Relaxed point defects in Zn3Sn2O7 (Cmc21)

Each is one defect in a periodic cell, named by the atoms that it adds and removes. Nearby atoms may have rearranged, and its site needn't be the most stable one. Unless it was free, the lattice is the bulk crystal's, which may come from another functional.

Zn in place of one O atom (O55Sn16Zn25, charge +2), loosely relaxed in r2SCAN:
96
Lattice="0 -10.6542 0 9.3925 2.6635 -5.3122 9.3925 -2.6635 5.3122" pbc="T T T"
Zn 9.393 -6.747 -5.295
O 9.428 -3.318 -4.663
O 9.429 1.981 -4.678
O 10.887 -5.829 -4.374
O 8.1 -5.734 -4.183
O 8.062 -0.393 -4.152
O 12.167 -8.235 -3.694
O 11.976 -2.971 -3.578
O 6.96 -8.507 -3.326
O 6.929 -3.156 -3.277
O 5.541 -0.699 -2.971
O 13.245 -0.661 -3.026
O 5.551 -6.057 -2.935
Zn 9.27 -9.256 -2.68
Sn 11.402 -6.604 -2.556
Zn 9.356 -3.936 -2.644
Sn 11.296 -1.272 -2.585
Sn 7.483 -6.668 -2.505
Sn 7.438 -1.33 -2.459
Zn 5.491 -9.438 -2.316
Zn 13.162 -9.42 -2.338
Zn 5.46 -4.137 -2.341
O 9.472 -7.318 -2.048
Zn 12.993 -3.668 -2.023
O 9.421 -1.997 -2.016
O 10.907 0.604 -1.839
O 10.914 -4.766 -1.72
O 8.129 -4.974 -1.464
O 8.135 0.341 -1.447
O 2.754 -5.111 -1.005
O 2.505 0.302 -0.998
O 12.065 -7.601 -0.938
O 12.01 -2.276 -0.925
O 6.917 -7.568 -0.769
O 16.28 -10.191 -0.666
O 16.277 -4.869 -0.673
O 7 -2.127 -0.623
O 5.544 -10.009 -0.353
O 13.24 -9.986 -0.36
O 5.545 -4.551 -0.363
O 3.867 -2.012 -0.382
O 13.227 -4.638 -0.281
O 14.908 -1.967 -0.328
O 14.943 -7.305 -0.171
Sn 11.31 -9.293 0.042
O 3.946 -7.466 -0.024
Zn 9.265 -6.672 -0.034
Zn 18.691 -4.039 -0.024
Zn 9.25 -1.324 -0.026
Sn 1.971 -6.681 0.117
Sn 1.939 -1.371 0.07
Zn 3.701 -9.511 0.219
Sn 7.424 -9.33 0.176
Zn 5.654 -6.408 0.177
Sn 7.453 -3.965 0.179
Sn 11.283 -4 0.163
Sn 16.821 -1.34 0.183
Sn 16.863 -6.647 0.254
Zn 13.183 -6.545 0.328
Zn 3.755 -3.911 0.318
Zn 13.172 -1.197 0.349
Zn 14.87 -9.216 0.392
Zn 14.896 -3.86 0.38
Zn 5.501 -1.247 0.365
O 9.37 -8.618 0.629
O 9.391 -3.296 0.695
O 1.499 -3.213 0.848
O 10.752 -5.818 0.947
O 10.839 -0.482 0.873
O 7.877 -5.78 1.105
O 8.096 -10.969 1.25
O 11.962 -8.357 1.699
O 12.033 -2.993 1.732
O 6.681 -8.404 1.884
Zn 4.59 -8.014 1.915
O 6.89 -3.17 1.974
O 5.547 -11.416 2.338
O 13.217 -5.997 2.283
O 13.239 -11.255 2.358
O 5.434 -6.088 2.365
Zn 9.321 -9.359 2.621
Sn 11.308 -11.968 2.696
Sn 11.309 -6.7 2.731
Zn 9.342 -3.955 2.681
Sn 7.445 -12.048 2.857
Sn 7.412 -6.669 2.865
Zn 13.126 -9.35 2.965
Zn 5.484 -4.107 3.015
Zn 13.171 -4.109 2.964
Zn 5.775 -9.669 3.211
O 9.378 -7.385 3.295
O 9.388 -1.992 3.318
O 10.841 -10.179 3.614
O 10.84 -4.883 3.572
O 7.864 -10.167 3.749
O 8.043 -4.947 3.798

Zn in place of one O atom (O55Sn16Zn25, charge +4), loosely relaxed in r2SCAN:
96
Lattice="0 -10.6542 0 9.3925 2.6635 -5.3122 9.3925 -2.6635 5.3122" pbc="T T T"
O 9.458 2.02 -4.659
O 9.457 -3.297 -4.638
O 8.197 -5.701 -4.067
O 8.152 -0.29 -3.96
O 12.113 -2.945 -3.675
O 6.934 -8.518 -3.239
O 7.054 -3.245 -3.141
O 13.24 -0.608 -2.99
O 5.546 -0.767 -2.949
O 5.525 -6.055 -2.842
Zn 9.185 1.209 -2.72
Sn 11.137 -6.728 -2.602
Zn 9.284 -3.952 -2.571
Sn 11.305 -1.291 -2.608
Sn 7.513 -6.71 -2.47
Sn 7.433 -1.364 -2.385
Zn 13.149 -9.36 -2.327
Zn 5.425 -4.026 -2.35
Zn 5.446 1.136 -2.321
Zn 14.824 -1.39 -2.211
Zn 12.986 -3.732 -2.086
O 9.378 -7.483 -2.008
O 9.438 -2.02 -2.014
O 10.978 -4.816 -1.863
O 10.891 0.6 -1.904
O 8.212 -5.107 -1.305
O 8.131 0.267 -1.322
O 12.128 -7.626 -1.11
O 2.808 -5.184 -1.098
O 2.573 0.232 -1.086
O 12.011 -2.328 -0.989
Zn 5.219 -6.379 -0.871
O 16.337 -10.136 -0.577
O 6.88 -7.486 -0.641
O 16.359 -4.834 -0.508
O 6.993 -2.15 -0.528
O 13.236 -4.704 -0.385
O 5.527 -4.554 -0.361
O 3.854 -2.033 -0.35
O 5.522 -9.974 -0.308
O 13.202 -9.982 -0.327
O 14.914 -1.927 -0.241
O 14.951 -7.285 -0.12
Zn 18.738 -9.406 -0.015
Sn 11.238 -9.286 -0.048
O 3.9 -7.537 0.003
Zn 18.647 -3.988 0.037
Sn 1.927 -1.372 0.046
Zn 9.211 -1.326 0.003
Sn 1.926 -6.662 0.091
Zn 9.173 -6.631 0.056
Sn 11.273 -4.02 0.096
Zn 3.646 -9.509 0.208
Sn 7.408 -9.319 0.211
Sn 16.896 -6.651 0.325
Zn 13.098 -6.577 0.311
Sn 7.416 -4.015 0.255
Sn 16.814 -1.315 0.256
Zn 13.103 -1.224 0.327
Zn 14.832 -9.211 0.381
Zn 3.735 -3.928 0.352
Zn 14.815 -3.845 0.378
Zn 5.46 -1.231 0.388
O 9.336 -8.59 0.621
O 9.396 -3.296 0.656
O 10.825 -5.858 0.842
O 1.535 -3.236 0.807
O 10.841 -0.476 0.837
O 1.563 -8.54 0.873
O 8.126 -10.907 1.348
Zn 5.173 -7.344 1.359
O 8.054 -5.649 1.368
O 11.933 -8.239 1.525
O 2.808 -10.807 1.58
O 12.084 -2.981 1.619
O 6.66 -8.396 1.997
O 6.933 -3.216 2.093
O 13.202 -5.96 2.266
O 5.555 -11.37 2.374
O 13.227 -11.293 2.352
Zn 9.318 -9.394 2.608
Zn 9.254 -4.037 2.641
Sn 11.275 -1.385 2.647
Zn 12.826 -9.439 2.68
Sn 11.296 -6.671 2.716
O 5.511 -6.023 2.664
Sn 7.45 -12.059 2.885
Sn 7.479 -6.646 3.016
Zn 13.106 -4.08 2.982
Zn 5.9 -9.668 3.28
O 9.415 -7.429 3.31
O 9.392 -2.02 3.313
O 10.907 -10.181 3.546
O 10.863 -4.844 3.503
O 7.913 -10.188 3.84
O 8.177 -5.019 4.024

Zn in place of one O atom (O55Sn16Zn25, charge +3, atomic moments summing to 0.7 μB), loosely relaxed in r2SCAN:
96
Lattice="0 -10.6542 0 9.3925 2.6635 -5.3122 9.3925 -2.6635 5.3122" pbc="T T T"
O 9.441 -3.291 -4.661
O 9.443 2.013 -4.68
O 8.186 -5.686 -4.097
O 8.137 -0.296 -3.99
O 12.179 -8.185 -3.733
O 12.068 -2.94 -3.66
O 6.936 -8.51 -3.262
O 7.019 -3.224 -3.175
O 5.546 -0.744 -2.958
O 13.238 -0.618 -3.008
O 5.539 -6.082 -2.785
Zn 9.214 1.247 -2.724
Sn 11.242 -6.682 -2.592
Zn 9.294 -3.943 -2.605
Sn 11.299 -1.287 -2.613
Sn 7.534 -6.7 -2.494
Sn 7.431 -1.356 -2.404
Zn 13.151 -9.376 -2.331
Zn 5.43 -4.08 -2.346
Zn 5.446 1.159 -2.325
Zn 12.962 -3.74 -2.07
O 9.436 -7.435 -2.049
O 9.429 -2.014 -2.019
O 10.899 0.595 -1.883
O 10.956 -4.791 -1.829
O 8.138 0.284 -1.353
O 8.196 -5.067 -1.343
O 12.137 -7.638 -1.075
O 2.774 -5.146 -1.075
O 2.572 0.255 -1.068
O 12.007 -2.319 -0.983
O 7.012 -7.498 -0.664
O 16.331 -10.133 -0.581
Zn 5.4 -6.421 -0.584
O 16.338 -4.829 -0.554
O 6.986 -2.139 -0.55
O 3.854 -2.03 -0.367
O 5.531 -9.96 -0.326
O 13.225 -9.991 -0.339
O 13.223 -4.683 -0.333
O 5.535 -4.538 -0.349
O 14.91 -1.932 -0.271
O 14.944 -7.297 -0.119
Zn 18.749 -9.403 -0.014
Sn 11.274 -9.29 -0.018
O 3.91 -7.502 -0.033
Zn 9.174 -6.65 0.023
Zn 18.632 -3.982 -0.004
Sn 1.925 -1.37 0.037
Zn 9.233 -1.318 -0.012
Sn 1.931 -6.657 0.093
Sn 11.27 -4.015 0.117
Zn 3.648 -9.504 0.242
Sn 7.426 -9.328 0.21
Sn 7.431 -3.993 0.242
Sn 16.809 -1.318 0.234
Zn 13.109 -6.569 0.326
Sn 16.877 -6.637 0.293
Zn 3.726 -3.929 0.337
Zn 13.113 -1.224 0.329
Zn 14.834 -9.216 0.413
Zn 14.83 -3.842 0.371
Zn 5.458 -1.219 0.372
O 9.369 -8.608 0.624
O 9.398 -3.281 0.663
O 10.82 -5.866 0.845
O 1.508 -3.222 0.808
O 10.852 -0.482 0.841
O 1.555 -8.527 0.874
O 8.125 -10.935 1.32
O 8.062 -5.638 1.325
O 11.975 -8.266 1.568
O 12.074 -2.972 1.643
Zn 4.876 -7.716 1.661
O 6.704 -8.411 1.965
O 6.935 -3.21 2.084
O 13.229 -11.27 2.347
O 13.208 -5.969 2.283
O 5.551 -11.384 2.356
Zn 9.31 -9.378 2.615
O 5.477 -6.061 2.565
Sn 11.289 -6.677 2.709
Zn 9.245 -4.017 2.654
Sn 11.289 -1.356 2.662
Zn 12.929 -9.39 2.802
Sn 7.441 -12.046 2.886
Sn 7.433 -6.649 2.943
Zn 13.123 -4.084 2.97
Zn 5.43 -4.102 3.054
Zn 5.798 -9.654 3.256
O 9.394 -7.411 3.289
O 9.392 -2.007 3.312
O 10.852 -4.843 3.5
O 10.894 -10.165 3.552
O 7.887 -10.179 3.811
O 8.14 -5.024 3.984

Zn in place of one Sn atom (O56Sn15Zn25, charge -2), loosely relaxed in r2SCAN:
96
Lattice="0 -10.6542 0 9.3925 2.6635 -5.3122 9.3925 -2.6635 5.3122" pbc="T T T"
O 9.366 -3.245 -4.728
O 9.369 2.039 -4.693
O 7.883 -5.831 -4.449
O 7.919 -0.496 -4.44
O 10.706 -0.376 -4.06
O 10.636 -5.553 -3.982
O 6.709 -8.347 -3.641
O 6.739 -2.994 -3.644
O 11.9 -3.17 -3.261
O 11.792 -8.574 -3.225
O 13.299 -6.082 -2.979
O 5.519 -5.991 -3.033
O 5.551 -0.662 -3.027
O 13.253 -0.719 -2.958
Zn 9.569 -4.164 -2.707
Zn 9.608 -9.22 -2.621
Sn 7.452 -6.689 -2.595
Sn 7.501 -1.346 -2.607
Zn 11.407 -6.68 -2.453
Zn 5.661 -4.103 -2.359
Sn 11.35 -1.374 -2.431
Zn 5.641 -9.432 -2.331
Zn 13.295 -9.448 -2.309
Zn 13.314 -4.247 -2.317
O 9.278 -7.362 -2.029
O 9.388 -2.089 -2.046
O 7.875 -4.801 -1.817
O 7.946 0.512 -1.789
O 10.649 -5.008 -1.296
O 10.653 0.27 -1.348
O 6.66 -7.655 -0.976
O 16.182 -4.956 -0.981
O 6.769 -2.303 -0.967
O 16.144 0.343 -0.974
O 2.439 -10.125 -0.571
O 2.502 -4.833 -0.611
O 11.878 -2.126 -0.592
O 11.761 -7.457 -0.541
O 5.531 -9.998 -0.367
O 14.925 -7.317 -0.383
O 5.539 -4.655 -0.373
O 14.934 -2.009 -0.385
O 13.252 -9.92 -0.315
O 3.839 -7.284 -0.312
O 13.262 -4.593 -0.298
O 3.869 -1.94 -0.321
Zn 9.685 -6.583 -0.158
Sn 7.481 -9.288 0.034
Sn 16.865 -6.636 0.039
Zn 0.106 -3.963 -0.041
Sn 7.498 -3.987 0.04
Zn 9.519 -1.278 -0.043
Zn 0.169 -9.309 0.077
Sn 16.867 -1.314 0.052
Sn 11.35 -9.279 0.226
Sn 1.946 -6.646 0.238
Sn 11.353 -3.946 0.225
Zn 15.054 -9.204 0.302
Zn 5.612 -6.545 0.306
Zn 13.274 -6.512 0.293
Zn 15.057 -3.904 0.305
Sn 1.968 -1.316 0.262
Zn 5.665 -1.222 0.306
Zn 3.921 -9.177 0.423
Zn 3.939 -3.833 0.375
Zn 13.351 -1.154 0.365
O 9.374 -8.617 0.634
O 9.374 -3.233 0.638
O 7.97 -5.842 0.831
O 7.923 -0.496 0.876
O 10.691 -10.967 1.283
O 10.657 -5.576 1.352
O 6.794 -8.369 1.699
O 6.767 -3.045 1.689
O 11.852 -8.523 2.082
O 11.871 -3.166 2.064
O 5.548 -11.352 2.278
O 13.243 -11.382 2.349
O 13.255 -6.053 2.33
O 5.543 -6.012 2.267
Zn 9.504 -9.342 2.618
Zn 9.537 -4.048 2.624
Sn 7.496 -6.68 2.664
Sn 7.488 -1.368 2.706
Sn 11.342 -12.007 2.9
Zn 5.635 -9.452 2.944
Sn 11.367 -6.687 2.888
Zn 13.325 -9.488 3.034
Zn 13.344 -4.164 3.006
Zn 5.639 -4.126 2.955
O 9.396 -7.37 3.273
O 9.385 -2.066 3.29
O 7.926 -10.17 3.53
O 7.937 -4.842 3.53
O 10.678 -10.33 3.919
O 10.695 -5.018 3.964

Zn in place of one Sn atom (O56Sn15Zn25, charge -1, atomic moments summing to 0.9 μB), relaxed in r2SCAN:
96
Lattice="0 -10.6542 0 9.3925 2.6635 -5.3122 9.3925 -2.6635 5.3122" pbc="T T T"
O 9.389 -3.279 -4.7
O 9.371 2.037 -4.695
O 7.952 -5.824 -4.443
O 7.915 -0.505 -4.448
O 10.697 -0.374 -4.053
O 10.683 -5.6 -3.959
O 6.722 -8.342 -3.641
O 6.749 -3.004 -3.642
O 11.791 -8.567 -3.224
O 11.882 -3.189 -3.242
O 5.539 -5.986 -3.051
O 13.271 -6.094 -2.974
O 5.547 -0.664 -3.034
O 13.248 -0.723 -2.96
Zn 9.552 -4.099 -2.685
Zn 9.602 -9.238 -2.632
Sn 7.471 -6.686 -2.603
Sn 7.495 -1.344 -2.609
Zn 11.382 -6.684 -2.422
Zn 5.663 -4.101 -2.358
Sn 11.35 -1.369 -2.426
Zn 5.641 -9.431 -2.348
Zn 13.295 -9.45 -2.316
Zn 13.323 -4.24 -2.315
O 9.318 -7.36 -2.033
O 9.385 -2.08 -2.045
O 7.882 -4.806 -1.809
O 7.945 0.516 -1.796
O 10.628 -5.008 -1.31
O 10.645 0.271 -1.34
O 6.691 -7.646 -0.981
O 16.171 -4.967 -0.981
O 6.766 -2.302 -0.969
O 16.15 0.357 -0.965
O 2.425 -10.124 -0.57
O 11.775 -7.442 -0.567
O 2.506 -4.826 -0.61
O 11.859 -2.122 -0.582
O 5.532 -9.993 -0.38
O 14.926 -7.324 -0.384
O 5.54 -4.657 -0.379
O 14.932 -2.003 -0.387
O 13.238 -9.916 -0.318
O 3.851 -7.289 -0.315
O 13.254 -4.592 -0.309
O 3.866 -1.935 -0.323
Zn 9.642 -6.585 -0.131
Zn 0.195 -9.322 0.045
Sn 7.479 -9.291 0.03
Sn 16.87 -6.64 0.042
Zn 0.111 -3.973 -0.034
Sn 7.49 -3.983 0.043
Zn 9.519 -1.277 -0.035
Sn 16.868 -1.315 0.049
Sn 11.341 -9.276 0.221
Sn 1.977 -6.63 0.239
Sn 11.349 -3.951 0.225
Zn 15.039 -9.216 0.296
Zn 5.633 -6.545 0.3
Zn 13.29 -6.499 0.302
Zn 15.057 -3.897 0.303
Sn 1.967 -1.322 0.262
Zn 5.661 -1.219 0.3
Zn 3.924 -9.19 0.405
Zn 3.95 -3.822 0.371
Zn 13.347 -1.155 0.357
O 9.37 -8.599 0.63
O 9.372 -3.238 0.636
O 7.954 -5.842 0.842
O 7.918 -0.494 0.873
O 10.667 -10.945 1.308
O 10.657 -5.59 1.339
O 6.762 -8.361 1.687
O 6.758 -3.043 1.693
O 11.849 -8.521 2.075
O 11.867 -3.172 2.062
O 13.239 -11.376 2.344
O 5.542 -11.341 2.273
O 13.254 -6.058 2.327
O 5.536 -6.016 2.269
Zn 9.512 -9.357 2.62
Zn 9.533 -4.043 2.627
Sn 7.492 -6.68 2.676
Sn 7.482 -1.369 2.703
Sn 11.347 -12.014 2.893
Zn 5.655 -9.453 2.944
Sn 11.363 -6.683 2.889
Zn 13.344 -9.486 3.017
Zn 13.342 -4.166 3.004
Zn 5.634 -4.127 2.955
O 9.393 -7.383 3.286
O 9.384 -2.061 3.285
O 7.91 -10.157 3.519
O 7.935 -4.841 3.529
O 10.661 -10.352 3.966
O 10.692 -5.019 3.961

Sn in place of one O atom (O55Sn17Zn24, charge +2), loosely relaxed in r2SCAN:
96
Lattice="0 -10.6542 0 9.3925 2.6635 -5.3122 9.3925 -2.6635 5.3122" pbc="T T T"
O 9.422 2.05 -4.681
O 9.423 -3.296 -4.618
O 7.968 -0.491 -4.406
O 8.098 -5.84 -4.273
O 10.899 -5.714 -4.115
O 10.721 -0.297 -4.105
O 6.844 -8.353 -3.564
O 12.005 -8.39 -3.401
O 6.916 -3.133 -3.372
O 11.985 -3.059 -3.437
O 5.553 -0.781 -3.091
O 5.581 -5.993 -3.003
O 13.266 -0.682 -2.968
Zn 9.542 1.317 -2.737
Zn 9.363 -3.907 -2.627
Sn 7.502 -1.323 -2.578
Zn 5.77 1.099 -2.556
Sn 7.465 -6.676 -2.511
Sn 11.368 -1.327 -2.462
Zn 5.545 -4.123 -2.309
Zn 13.188 -9.531 -2.163
Sn 11.205 -6.55 -2.237
Zn 13.163 -3.852 -2.088
O 9.441 -1.977 -1.991
O 9.373 -7.375 -1.918
O 8.098 0.474 -1.722
O 8.024 -4.926 -1.586
O 10.936 0.498 -1.576
O 10.745 -4.732 -1.516
O 16.139 0.402 -0.879
O 2.377 -10.198 -0.81
O 6.771 -7.61 -0.846
O 16.165 -5.018 -0.837
O 12.057 -2.291 -0.786
O 6.978 -2.21 -0.829
Zn 4.039 -9.075 -0.732
O 5.703 -10.182 -0.635
O 11.886 -7.55 -0.583
O 2.34 -4.77 -0.645
O 3.865 -7.113 -0.47
O 5.504 -4.599 -0.355
O 3.87 -1.963 -0.354
O 13.225 -4.672 -0.282
O 14.943 -1.978 -0.315
O 13.252 -9.969 -0.179
O 14.979 -7.335 -0.18
Zn 0.209 -9.315 0
Zn 0.148 -4.011 -0.008
Zn 9.265 -1.395 -0.023
Sn 7.451 -9.33 0.057
Zn 9.291 -6.724 0.104
Sn 7.422 -3.975 0.123
Sn 1.977 -1.312 0.146
Sn 16.891 -1.303 0.074
Sn 11.308 -9.333 0.233
Sn 1.972 -6.645 0.174
Sn 11.316 -3.971 0.243
Sn 16.928 -6.7 0.271
Zn 14.973 -3.879 0.283
Zn 5.625 -1.325 0.32
Zn 15.001 -9.247 0.378
Zn 5.584 -6.501 0.358
Zn 13.287 -6.541 0.37
Zn 3.829 -3.88 0.381
Zn 13.272 -1.218 0.385
O 9.344 -8.668 0.686
O 9.351 -3.303 0.695
O 7.823 -5.795 1.008
O 10.756 -0.51 1.002
O 7.935 -11.066 1.054
O 10.659 -5.727 1.136
Sn 4.091 -9.487 1.663
O 6.649 -2.94 1.726
O 6.754 -8.384 1.769
O 11.943 -3.122 1.94
O 11.756 -8.534 2.059
O 5.402 -11.188 2.348
O 13.212 -6.072 2.337
O 5.464 -6.035 2.366
O 13.229 -11.398 2.474
Zn 9.408 -3.992 2.644
Sn 11.204 -12.023 2.75
Zn 9.398 -9.269 2.692
Sn 7.407 -11.986 2.786
Sn 7.4 -6.654 2.807
Sn 11.296 -6.668 2.83
Zn 13.289 -9.398 2.898
Zn 13.291 -4.167 2.991
Zn 5.593 -4.091 3.007
Zn 6.042 -9.323 3.335
O 9.316 -7.331 3.304
O 9.299 -2.044 3.269
O 7.86 -4.793 3.561
O 7.891 -10.16 3.688
O 10.696 -4.934 3.795
O 10.613 -10.346 3.858

Sn in place of one O atom (O55Sn17Zn24, charge +4), loosely relaxed in r2SCAN:
96
Lattice="0 -10.6542 0 9.3925 2.6635 -5.3122 9.3925 -2.6635 5.3122" pbc="T T T"
O 9.433 1.948 -4.651
O 9.407 -3.349 -4.644
O 7.953 -5.882 -4.396
O 10.972 -0.634 -4.407
O 10.781 -5.793 -4.218
O 8.082 -0.441 -4.234
O 12.162 -8.221 -3.616
O 6.876 -8.467 -3.466
O 6.771 -3.043 -3.508
O 11.986 -3.2 -3.437
O 5.509 -6.007 -3.031
Sn 13.317 -4.863 -2.99
O 13.308 -0.754 -2.945
O 5.562 -0.671 -2.916
Zn 9.269 1.301 -2.697
Sn 7.409 -6.683 -2.586
Zn 9.454 -3.972 -2.646
Sn 11.152 -6.774 -2.494
Sn 7.471 -1.347 -2.491
Sn 11.341 -1.346 -2.542
Zn 5.562 -9.409 -2.272
Zn 13.188 -9.436 -2.315
Zn 5.529 -4.11 -2.336
O 9.309 -7.416 -1.985
O 9.442 -2.03 -2.01
O 10.914 0.557 -1.819
O 7.995 -4.913 -1.691
O 10.831 -4.93 -1.61
O 8.06 0.357 -1.538
Zn 13.689 -2.868 -1.361
O 2.772 -5.159 -0.962
O 6.752 -7.695 -0.937
O 11.974 -7.584 -0.856
O 2.388 0.34 -0.857
O 16.11 0.303 -0.904
O 16.275 -4.902 -0.772
O 6.879 -2.282 -0.823
O 11.971 -2.224 -0.792
O 5.529 -4.665 -0.37
O 3.861 -2.025 -0.356
O 5.534 -10.088 -0.325
O 13.23 -9.962 -0.324
O 14.927 -7.292 -0.329
O 13.289 -4.607 -0.324
O 14.87 -1.999 -0.131
Zn 0.088 -9.432 -0.032
Zn 9.315 -6.728 0.03
Zn 9.335 -1.405 -0.007
Sn 7.399 -9.35 0.136
Sn 11.286 -9.329 0.064
Sn 1.912 -6.699 0.109
Sn 7.456 -4.021 0.075
Sn 1.951 -1.411 0.12
Zn 3.771 -9.564 0.235
O 3.888 -7.537 0.186
Sn 16.867 -6.688 0.16
Zn 5.67 -6.535 0.156
Sn 11.322 -4.036 0.164
Sn 16.846 -1.375 0.155
Zn 14.94 -9.189 0.295
Zn 13.223 -6.555 0.315
Zn 3.835 -3.926 0.34
Zn 5.592 -1.327 0.364
O 9.333 -8.662 0.62
Zn 15.039 -4.109 0.572
O 9.394 -3.363 0.638
Zn 13.207 -1.07 0.561
O 7.797 -5.866 0.971
O 10.719 -5.795 1.036
O 10.831 -0.488 0.959
O 8.022 -11.072 1.068
O 6.882 -3.005 1.726
O 11.795 -8.433 1.793
O 6.648 -8.343 1.783
O 12.003 -3.076 1.826
O 5.529 -11.382 2.335
O 13.218 -6.028 2.271
O 5.4 -6.055 2.431
O 13.219 -11.245 2.515
Zn 9.429 -9.294 2.602
Zn 9.37 -3.985 2.644
Sn 7.485 -11.987 2.78
Sn 11.3 -12.017 2.757
Sn 7.415 -6.681 2.806
Sn 11.324 -6.691 2.777
Zn 13.151 -9.297 2.909
Zn 13.25 -4.135 2.997
Zn 5.829 -9.584 3.06
Zn 5.733 -3.69 3.091
O 9.373 -7.356 3.306
O 9.36 -2.038 3.293
O 7.892 -10.126 3.612
O 7.83 -4.834 3.618
O 10.738 -10.281 3.721
O 10.723 -4.957 3.698
Zn 9.371 -6.743 5.286

Sn in place of one O atom (O55Sn17Zn24, charge +6), loosely relaxed in r2SCAN:
96
Lattice="0 -10.6542 0 9.3925 2.6635 -5.3122 9.3925 -2.6635 5.3122" pbc="T T T"
O 9.451 2.017 -4.668
O 9.442 -3.27 -4.64
O 8.263 -5.668 -4.063
O 8.127 -0.295 -3.979
O 12.123 -2.992 -3.667
O 6.915 -8.504 -3.244
O 7.026 -3.221 -3.148
O 13.221 -0.624 -3.011
O 5.534 -0.732 -2.934
O 5.55 -6.05 -2.798
Zn 9.196 1.231 -2.728
Sn 11.152 -6.738 -2.587
Zn 9.267 -3.954 -2.561
Sn 11.282 -1.271 -2.61
Sn 7.539 -6.703 -2.5
Zn 5.41 -4.027 -2.352
Sn 7.421 -1.358 -2.393
Zn 5.435 -9.488 -2.301
Zn 13.14 -9.367 -2.339
Zn 14.801 -1.382 -2.218
O 9.394 -7.477 -2.016
Zn 15.306 -7.084 -1.95
Zn 12.835 -3.741 -2.028
O 9.436 -2.023 -2.016
O 10.896 0.61 -1.893
O 10.949 -4.828 -1.831
O 8.131 0.272 -1.357
O 8.183 -5.089 -1.308
O 2.581 0.193 -1.151
O 12.205 -7.646 -1.137
O 2.786 -5.145 -1.091
O 12.005 -2.338 -0.994
Zn 5.424 -6.332 -0.74
O 16.339 -10.126 -0.562
O 6.987 -7.495 -0.628
O 16.305 -4.856 -0.57
O 7.007 -2.11 -0.512
O 13.228 -4.709 -0.38
O 5.525 -4.492 -0.358
O 3.852 -2.014 -0.363
O 13.217 -10.028 -0.334
O 14.904 -1.955 -0.286
O 5.489 -9.882 -0.24
O 3.957 -7.462 -0.147
O 14.945 -7.3 -0.058
Zn 18.741 -9.409 -0.011
Sn 11.269 -9.295 -0.029
Zn 9.149 -6.642 0.039
Zn 18.629 -3.975 0.033
Sn 1.896 -1.398 0.026
Zn 9.202 -1.329 -0.005
Sn 1.875 -6.62 0.056
Sn 11.227 -4.043 0.146
Zn 3.536 -9.551 0.175
Sn 7.467 -9.339 0.183
Zn 13.083 -6.594 0.333
Sn 16.891 -6.636 0.342
Sn 7.417 -3.986 0.255
Zn 3.727 -3.907 0.329
Sn 16.791 -1.312 0.259
Zn 14.819 -9.231 0.412
Zn 14.824 -3.848 0.398
Zn 13.11 -1.254 0.36
Zn 5.455 -1.202 0.386
O 9.375 -8.598 0.637
O 9.389 -3.283 0.679
O 10.833 -5.902 0.821
O 1.528 -3.258 0.797
O 10.848 -0.492 0.812
O 1.667 -8.534 0.855
O 8.136 -10.902 1.36
O 8.07 -5.631 1.362
O 12.018 -8.231 1.521
O 2.761 -10.847 1.559
Sn 4.863 -7.71 1.627
O 12.122 -2.944 1.578
O 6.709 -8.422 1.995
O 6.932 -3.23 2.108
O 13.198 -5.922 2.249
O 5.553 -11.38 2.37
O 13.218 -11.264 2.356
O 5.506 -6.049 2.531
Zn 9.293 -9.4 2.622
Sn 11.264 -1.36 2.626
Sn 11.279 -6.678 2.701
Zn 9.231 -4.014 2.665
Zn 12.916 -9.388 2.753
Sn 7.451 -12.076 2.892
Sn 7.511 -6.613 3.01
Zn 13.099 -4.054 2.99
O 9.41 -7.438 3.306
O 9.4 -2.004 3.322
O 10.894 -10.168 3.541
O 10.858 -4.843 3.474
O 7.882 -10.189 3.85
O 8.177 -5.011 4.035
